Relaxed structures from a DFT study of the aqueous equilibrium [MoO3(OH)]⁻ + C6H5NO2 ⇌ [MoO3(C6H4NO2)(H2O)]⁻; ligand, in any protonation state: picolinate

They can include metastable forms and fragments. Learned potentials proposed many of the starting structures.

A dissolved species (6 C, 6 H, 1 Mo, 1 N and 6 O atoms, charge -1, singlet), relaxed in B3LYP-D4 in a continuum of water:
20
pbc="F F F"
Mo -0.205 1.137 -2.117
N -0.392 0.288 0.053
C -0.748 1.02 1.114
C -0.896 0.45 2.38
C -0.663 -0.917 2.538
C -0.289 -1.674 1.424
C -0.165 -1.029 0.197
C 0.234 -1.738 -1.072
O 0.309 -0.973 -2.104
O 0.463 -2.952 -1.079
H -0.913 2.084 0.941
H -1.188 1.077 3.224
H -0.77 -1.39 3.516
H -0.095 -2.744 1.496
O -0.154 2.714 -1.381
O 2.093 1.059 -1.281
O -1.885 0.847 -2.437
O 0.57 1.297 -3.673
H 2.519 0.196 -1.406
H 2.175 1.247 -0.332

A dissolved species (6 C, 4 H, 1 Mo, 1 N and 5 O atoms, charge -1, singlet), relaxed in B3LYP-D4 in a continuum of water:
17
pbc="F F F"
Mo 1.11 -1.379 -1.968
N 0.378 -0.215 -0.048
C 1.075 -0.099 1.087
C 0.573 0.611 2.18
C -0.684 1.21 2.079
C -1.406 1.084 0.89
C -0.83 0.359 -0.15
C -1.484 0.144 -1.484
O -0.766 -0.554 -2.32
O -2.595 0.591 -1.751
H 2.053 -0.584 1.119
H 1.167 0.688 3.092
H -1.099 1.772 2.919
H -2.39 1.534 0.762
O 1.288 -2.761 -0.937
O 2.535 -0.394 -1.876
O 1.075 -2.005 -3.594

A dissolved species (6 C, 6 H, 1 Mo, 1 N and 6 O atoms, charge -1, singlet), relaxed in B3LYP-D4 in a continuum of water:
20
pbc="F F F"
Mo -0.185 1.126 -2.043
N -0.411 0.271 0.123
C -0.746 1.006 1.189
C -0.915 0.433 2.451
C -0.724 -0.941 2.599
C -0.371 -1.702 1.482
C -0.226 -1.053 0.259
C 0.148 -1.765 -1.015
O 0.236 -0.997 -2.046
O 0.345 -2.984 -1.032
H -0.878 2.077 1.023
H -1.19 1.063 3.297
H -0.847 -1.417 3.575
H -0.21 -2.778 1.547
O -0.011 2.688 -1.292
O 2.102 0.848 -1.196
O -1.886 0.945 -2.33
O 0.56 1.262 -3.615
H 2.586 1.688 -1.24
H 2.621 0.23 -1.736

A dissolved species (6 C, 4 H, 1 Mo, 1 N and 5 O atoms, charge -1, singlet), relaxed in B3LYP-D4 in a continuum of water:
17
pbc="F F F"
Mo 1.921 -1.735 0.105
N 0.42 -0.021 0.148
C 0.742 1.224 0.533
C -0.187 2.263 0.5
C -1.483 2.001 0.057
C -1.814 0.702 -0.339
C -0.833 -0.28 -0.279
C -1.064 -1.712 -0.684
O -0.017 -2.449 -0.559
O -2.163 -2.097 -1.09
H 1.768 1.375 0.871
H 0.115 3.262 0.818
H -2.23 2.797 0.02
H -2.813 0.444 -0.692
O 2.657 -2.107 -1.417
O 2.972 -0.56 0.843
O 2.009 -3.107 1.165

A dissolved species (6 C, 6 H, 1 Mo, 1 N and 6 O atoms, charge -1, singlet), relaxed in B3LYP-D4 in a continuum of water:
20
pbc="F F F"
Mo -0.512 -2.269 0.267
N 0.063 -0.132 -0.49
C 1.019 0.111 -1.393
C 1.292 1.405 -1.841
C 0.548 2.469 -1.327
C -0.447 2.207 -0.383
C -0.658 0.887 0.008
C -1.703 0.479 1.015
O -1.748 -0.787 1.247
O -2.435 1.317 1.55
H 1.577 -0.752 -1.759
H 2.079 1.566 -2.579
H 0.741 3.492 -1.657
H -1.054 3.003 0.049
O 0.85 -1.277 2.047
O -0.986 -3.444 1.467
O -1.585 -2.492 -1.078
O 1.052 -2.776 -0.308
H 0.342 -1.124 2.86
H 1.563 -1.883 2.304

A dissolved species (6 C, 4 H, 1 Mo, 1 N and 5 O atoms, charge -1, singlet), relaxed in B3LYP-D4 in a continuum of water:
17
pbc="F F F"
Mo -0.905 1.749 -1.681
N 0.078 0.129 -0.42
C 1.038 -0.683 -0.89
C 1.609 -1.676 -0.094
C 1.172 -1.828 1.221
C 0.172 -0.979 1.705
C -0.349 -0.014 0.852
C -1.426 0.957 1.257
O -1.919 0.937 2.387
O -1.752 1.772 0.318
H 1.344 -0.523 -1.923
H 2.387 -2.316 -0.513
H 1.603 -2.597 1.866
H -0.205 -1.056 2.725
O -0.592 3.449 -1.542
O -2.471 1.481 -2.374
O 0.217 1.199 -2.893

A dissolved species with 12 outer waters (6 C, 30 H, 1 Mo, 1 N and 18 O atoms, charge -1, singlet), relaxed in B3LYP-D4 in a continuum of water:
56
pbc="F F F"
Mo -0.55 0.243 -0.019
N -0.532 -0.599 2.152
C -0.898 0.1 3.23
C -0.948 -0.483 4.498
C -0.606 -1.827 4.638
C -0.215 -2.549 3.507
C -0.191 -1.893 2.281
C 0.219 -2.562 0.998
O 0.191 -1.793 -0.032
O 0.552 -3.754 0.979
H -1.156 1.147 3.071
H -1.253 0.119 5.355
H -0.638 -2.31 5.617
H 0.067 -3.6 3.565
O -0.699 1.846 0.685
O 1.674 0.38 0.679
O -2.186 -0.307 -0.185
O 0.031 0.479 -1.645
H 2.071 1.249 0.435
H 2.253 -0.272 0.211
O 2.886 2.583 -0.463
H 3.8 2.839 -0.271
H 2.911 2.035 -1.292
O 2.54 0.93 -2.574
H 2.462 1.479 -3.391
H 1.606 0.76 -2.294
O 2.043 2.629 -4.682
H 1.283 3.074 -4.225
H 2.715 3.319 -4.783
O -1.734 -2.089 -3.731
H -0.854 -2.351 -3.364
H -1.804 -2.573 -4.567
O 0.478 3.921 -0.692
H -0.024 3.235 -0.193
H 1.405 3.604 -0.62
O -3.068 2.718 1.706
H -3.642 2.844 0.935
H -2.209 2.399 1.332
O -4.221 0.856 3.365
H -3.662 0.803 4.155
H -3.785 1.535 2.792
O -0.096 3.676 -3.342
H -0.379 4.553 -3.64
H 0.097 3.78 -2.372
O 1.012 -5.184 -1.349
H 0.267 -5.797 -1.437
H 0.837 -4.69 -0.512
O -3.832 -1.439 1.8
H -3.257 -1.088 1.09
H -3.972 -0.665 2.39
O 3.363 -1.131 -0.876
H 3.264 -0.489 -1.612
H 4.281 -1.035 -0.583
O 0.708 -2.707 -2.613
H 0.815 -3.654 -2.374
H 0.58 -2.29 -1.733

A dissolved species with 12 outer waters (6 C, 30 H, 1 Mo, 1 N and 18 O atoms, charge -1, singlet), relaxed in B3LYP-D4 in a continuum of water:
56
pbc="F F F"
Mo -0.885 0.537 0.142
N -0.851 -0.291 2.319
C -0.891 0.471 3.417
C -0.893 -0.089 4.696
C -0.851 -1.478 4.827
C -0.808 -2.266 3.674
C -0.81 -1.628 2.437
C -0.763 -2.365 1.127
O -0.765 -1.613 0.089
O -0.726 -3.604 1.097
H -0.918 1.551 3.264
H -0.927 0.563 5.57
H -0.85 -1.943 5.815
H -0.772 -3.355 3.722
O -0.523 2.093 0.859
O 1.34 0.022 0.543
O -2.617 0.45 0.151
O -0.446 0.668 -1.552
H 1.947 0.761 0.27
H 1.644 -0.765 0.02
O -1.74 -3.011 -3.068
H -1.398 -3.699 -2.448
H -2.382 -2.484 -2.54
O 2.138 -2.09 -0.981
H 3.048 -1.988 -1.297
H 1.569 -1.933 -1.777
O -3.61 -1.533 -1.587
H -3.284 -0.823 -0.991
H -4.271 -1.102 -2.15
O -0.625 -4.861 -1.331
H 0.313 -4.916 -1.569
H -0.636 -4.392 -0.459
O 2.394 -0.091 -4.472
H 1.711 -0.678 -4.065
H 3.241 -0.516 -4.27
O 5.699 1.927 -0.215
H 5.905 1.155 0.331
H 4.711 1.959 -0.24
O 2.955 2.029 -0.311
H 2.541 2.786 0.169
H 2.583 2.067 -1.23
O 1.481 3.912 1.058
H 1.731 3.996 1.991
H 0.722 3.278 1.052
O 1.688 1.991 -2.719
H 2.031 1.318 -3.349
H 0.89 1.564 -2.33
O -2.613 3.537 1.852
H -1.827 3.027 1.54
H -2.266 4.414 2.072
O -4.258 3.532 -0.386
H -3.686 3.578 0.417
H -4.666 4.408 -0.446
O 0.472 -1.414 -3.044
H 0.11 -0.643 -2.545
H -0.306 -2.022 -3.145

A dissolved species with 12 outer waters (6 C, 28 H, 1 Mo, 1 N and 17 O atoms, charge -1, singlet), relaxed in B3LYP-D4 in a continuum of water:
53
pbc="F F F"
Mo 0.266 -2.05 0.241
N 0.73 -1.064 2.296
C 1.868 -1.232 2.978
C 2.059 -0.637 4.227
C 1.042 0.151 4.767
C -0.142 0.325 4.044
C -0.25 -0.304 2.809
C -1.446 -0.2 1.916
O -1.327 -0.843 0.793
O -2.448 0.438 2.233
H 2.635 -1.853 2.515
H 2.998 -0.793 4.759
H 1.168 0.629 5.74
H -0.964 0.935 4.419
O 0.21 -3.617 0.956
O 1.926 -1.653 -0.113
O -0.488 -2.179 -1.335
O 2.568 -4.764 2.084
H 3.224 -4.183 1.64
H 1.712 -4.426 1.753
O -1.174 0.134 -4.752
H -1.717 -0.097 -3.959
H -0.859 1.04 -4.546
O -0.263 2.579 -3.661
H -0.801 2.515 -2.828
H -0.345 3.494 -3.968
O 0.952 -1.269 -3.587
H 0.226 -0.841 -4.099
H 0.5 -1.606 -2.783
O -1.616 2.077 -1.389
H -2.467 2.498 -1.118
H -1.012 2.13 -0.606
O 2.405 1.105 -0.313
H 2.314 1.201 -1.295
H 2.304 0.141 -0.169
O -4.636 0.634 0.565
H -3.859 0.511 1.16
H -5.408 0.62 1.151
O -2.411 -0.407 -2.332
H -2.124 0.446 -1.929
H -1.783 -1.068 -1.969
O 2.089 1.211 -3.03
H 1.758 0.296 -3.202
H 1.322 1.782 -3.261
O -4.107 2.992 -0.7
H -4.137 3.71 -0.051
H -4.372 2.178 -0.199
O 0.142 2.199 0.702
H 0.99 1.814 0.353
H 0.359 3.115 0.93
O 4.212 -2.984 0.631
H 3.433 -2.448 0.353
H 4.743 -2.384 1.177

A dissolved species with 12 outer waters (6 C, 28 H, 1 Mo, 1 N and 17 O atoms, charge -1, singlet), relaxed in B3LYP-D4 in a continuum of water:
53
pbc="F F F"
Mo -0.047 -1.337 -0.026
N -0.402 -0.576 2.141
C 0.222 -1.052 3.224
C -0.087 -0.582 4.502
C -1.063 0.406 4.644
C -1.705 0.902 3.505
C -1.337 0.377 2.272
C -1.924 0.805 0.964
O -1.432 0.168 -0.063
O -2.786 1.672 0.863
H 0.974 -1.825 3.062
H 0.436 -0.991 5.367
H -1.323 0.79 5.633
H -2.47 1.676 3.563
O -0.552 -2.906 0.507
O 1.641 -1.121 0.308
O -0.164 -1.359 -1.781
O 2.533 1.141 1.8
H 3.244 1.481 1.208
H 2.242 0.316 1.364
O 4.352 2.005 -0.122
H 5.289 1.845 0.065
H 4.081 1.271 -0.732
O -2.574 2.457 -1.922
H -1.612 2.671 -1.879
H -2.794 2.214 -1
O 0.169 2.833 -1.71
H 0.569 2.068 -2.202
H 0.553 3.626 -2.114
O -2.558 -3.203 2.54
H -1.877 -3.107 1.845
H -2.175 -2.761 3.312
O 3.42 -0.071 -1.63
H 2.857 -0.501 -0.952
H 2.769 0.257 -2.287
O 0.497 2.93 1.093
H 1.195 2.285 1.347
H 0.418 2.849 0.119
O -2.258 0.025 -3.248
H -1.614 -0.46 -2.694
H -2.416 0.871 -2.761
O -0.538 0.737 -5.268
H -0.772 1.623 -5.583
H -1.24 0.506 -4.606
O 1.157 0.694 -3.072
H 0.685 -0.051 -2.633
H 0.714 0.769 -3.95
O 0.98 -4.528 2.217
H 0.45 -3.953 1.626
H 0.373 -4.75 2.939
O -1.296 -3.437 -3.235
H -1.906 -2.993 -3.842
H -0.898 -2.704 -2.715
